Relaxed crystal structures

Cr2P2O7 (C2/m), relaxed in r2SCAN:
{"group": "C2/m", "cell": {"a": 7.072, "b": 8.397, "c": 4.589, "beta": 108.72}, "sites": [["Cr", "4h", 0, 0.3122, 0.5], ["P", "4i", 0.1973, 0, 0.9096], ["O", "2a", 0, 0, 0], ["O", "4i", 0.3678, 0, 0.2194], ["O", "8j", 0.2004, 0.1502, 0.7299]]}

CrO (I4/mmm), relaxed in r2SCAN:
{"group": "I4/mmm", "cell": {"a": 3.129, "c": 4.17}, "sites": [["Cr", "2a", 0, 0, 0], ["O", "2b", 0, 0, 0.5]]}

CrTi2O4 (Fd-3m), relaxed in r2SCAN:
{"group": "Fd-3m", "origin": 2, "cell": {"a": 8.56}, "sites": [["Cr", "8a", 0.125, 0.125, 0.125], ["Ti", "16d", 0.5, 0.5, 0.5], ["O", "32e", 0.2625, 0.2625, 0.2625]]}

CrV2O4 (I41md), relaxed in r2SCAN:
{"group": "I4_1md", "cell": {"a": 6.165, "c": 7.171}, "sites": [["Cr", "4a", 0, 0, 0], ["V", "8b", 0, 0.2212, 0.5608], ["O", "8b", 0, 0.1902, 0.2601], ["O", "8b", 0, 0.2604, 0.836]]}

La3Cr3O8 (Pmmm), relaxed in r2SCAN:
{"group": "Pmmm", "cell": {"a": 3.804, "b": 3.887, "c": 11.66}, "sites": [["La", "2t", 0.5, 0.5, 0.1693], ["La", "1h", 0.5, 0.5, 0.5], ["Cr", "1a", 0, 0, 0], ["Cr", "2q", 0, 0, 0.3331], ["O", "1e", 0, 0.5, 0], ["O", "2q", 0, 0, 0.1661], ["O", "2s", 0.5, 0, 0.3342], ["O", "2r", 0, 0.5, 0.3338], ["O", "1c", 0, 0, 0.5]]}

Cr3Ti3O8 (R-3m), relaxed in r2SCAN:
{"group": "R-3m", "cell": {"a": 6.042, "c": 14.629}, "sites": [["Cr", "6c", 0, 0, 0.1224], ["Cr", "3b", 0, 0, 0.5], ["Ti", "9e", 0.5, 0, 0], ["O", "6c", 0, 0, 0.261], ["O", "18h", 0.1848, 0.8152, 0.08]]}
